Relaxed structures from a DFT study of the aqueous equilibrium [SiO(OH)3]⁻ + C4H6O5 ⇌ [Si(C4H4O5)(OH)3]⁻ + H2O; ligand, in any protonation state: L-malate

They can include metastable forms and fragments. Learned potentials proposed many of the starting structures.

A dissolved species (4 C, 7 H, 8 O and 1 Si atoms, charge -1, singlet), relaxed in B3LYP-D4 in a continuum of water:
20
pbc="F F F"
Si -1.002 -1.067 -1.307
O 0.028 -0.66 -0.027
C -0.338 0.363 0.873
C 0.748 1.427 0.973
C 2.026 0.907 1.581
O 2.109 -0.053 2.326
O 3.088 1.643 1.239
C -1.658 0.956 0.379
O -2.233 1.887 0.947
O -2.083 0.359 -0.683
H -0.524 -0.067 1.873
H 0.404 2.247 1.626
H 0.961 1.866 -0.013
O -0.995 -0.252 -2.771
O -2.321 -2.052 -0.975
O 0.059 -2.299 -1.88
H 3.884 1.303 1.693
H -0.454 -0.698 -3.439
H -2.164 -2.973 -1.229
H 0.464 -2.836 -1.186

A dissolved species (4 C, 5 H, 7 O and 1 Si atoms, charge -1, singlet), relaxed in B3LYP-D4 in a continuum of water:
17
pbc="F F F"
Si -0.466 -1.237 0.356
O -0.028 -0.754 -1.204
C 0.786 0.408 -1.152
C -0.084 1.619 -0.771
C -0.897 1.46 0.509
O -1.074 0.242 1.006
O -1.404 2.426 1.059
C 1.816 0.147 -0.053
O 1.342 -0.71 0.798
O 2.908 0.704 0.027
H 1.276 0.58 -2.119
H -0.812 1.793 -1.58
H 0.521 2.532 -0.679
O -0.268 -2.375 1.555
O -1.875 -1.957 -0.223
H 0.535 -2.28 2.086
H -2.274 -2.598 0.382

A dissolved species (4 C, 7 H, 8 O and 1 Si atoms, charge -1, singlet), relaxed in B3LYP-D4 in a continuum of water:
20
pbc="F F F"
Si -1.574 1.019 0.104
O -0.199 0.289 0.653
C 0.437 -0.854 0.089
C 1.801 -0.492 -0.491
C 1.792 0.397 -1.743
O 2.879 0.946 -2.043
O 0.729 0.496 -2.432
C 0.586 -1.915 1.182
O 0.19 -1.553 2.395
O 1.04 -3.023 0.967
H -0.191 -1.311 -0.693
H 2.418 -0.012 0.285
H 2.316 -1.423 -0.779
O -1.381 2.547 0.654
O -1.674 0.842 -1.501
O -2.944 0.347 0.696
H -0.779 0.69 -1.94
H -2.137 3.152 0.625
H -3.169 0.488 1.628
H -0.139 -0.629 2.346

A dissolved species (4 C, 7 H, 8 O and 1 Si atoms, charge -1, singlet), relaxed in B3LYP-D4 in a continuum of water:
20
pbc="F F F"
Si 0.084 -1.886 -1.566
O 0.594 -0.84 -0.407
C -0.099 0.315 0.064
C 0.309 0.54 1.517
C -0.525 1.581 2.214
O -1.735 1.688 2.103
O 0.186 2.356 3.039
C 0.169 1.556 -0.831
O 0.241 1.373 -2.084
O 0.252 2.666 -0.261
H -1.189 0.141 0.021
H 0.145 -0.401 2.069
H 1.375 0.792 1.589
O 1.281 -2.98 -1.782
O -1.249 -2.73 -1.132
O -0.304 -1.038 -2.896
H -0.411 2.978 3.498
H -0.118 -0.058 -2.724
H 2.169 -2.662 -2.006
H -1.175 -3.388 -0.424

A dissolved species with 12 outer waters (4 C, 31 H, 20 O and 1 Si atoms, charge -1, singlet), relaxed in B3LYP-D4 in a continuum of water:
56
pbc="F F F"
Si -0.645 -0.273 -1.224
O 0.436 0.363 -0.084
C 0.034 1.492 0.674
C 1.193 2.442 0.921
C 2.276 1.792 1.753
O 2.053 0.94 2.607
O 3.49 2.23 1.486
C -1.143 2.114 -0.065
O -1.667 3.185 0.252
O -1.553 1.354 -1.022
H -0.367 1.153 1.645
H 0.829 3.315 1.488
H 1.617 2.811 -0.023
O -0.659 0.087 -2.863
O -2.027 -1.026 -0.628
O 0.316 -1.69 -1.43
H 4.186 1.664 1.967
H -0.22 -0.573 -3.42
H -2.033 -1.999 -0.759
H 0.779 -1.995 -0.607
O -3.76 1.39 2.689
H -3.205 2.086 3.073
H -4.039 1.75 1.808
O 4.144 -1.345 0.823
H 3.831 -0.771 0.069
H 4.796 -1.948 0.434
O -1.537 -3.718 -1.328
H -0.745 -3.178 -1.555
H -1.95 -3.933 -2.178
O 5.273 0.573 2.422
H 5.162 0.335 3.356
H 4.925 -0.203 1.91
O 2.422 -1.627 -3.134
H 2.896 -2.47 -3.083
H 1.619 -1.746 -2.563
O 1.569 -2.603 0.826
H 2.473 -2.226 0.863
H 1.093 -2.174 1.579
O -4.429 2.384 0.21
H -3.557 2.804 0.066
H -4.438 1.608 -0.405
O -4.422 0.158 -1.444
H -3.637 -0.309 -1.081
H -4.101 0.457 -2.325
O 0.314 -1.281 2.907
H -0.62 -1.073 2.658
H 0.803 -0.438 2.82
O 3.103 0.197 -1.127
H 2.995 -0.411 -1.894
H 2.194 0.291 -0.773
O -2.304 -0.904 2.15
H -2.258 -0.924 1.169
H -2.79 -0.072 2.362
O -3.133 0.925 -3.826
H -2.234 0.631 -3.549
H -3.349 0.379 -4.597
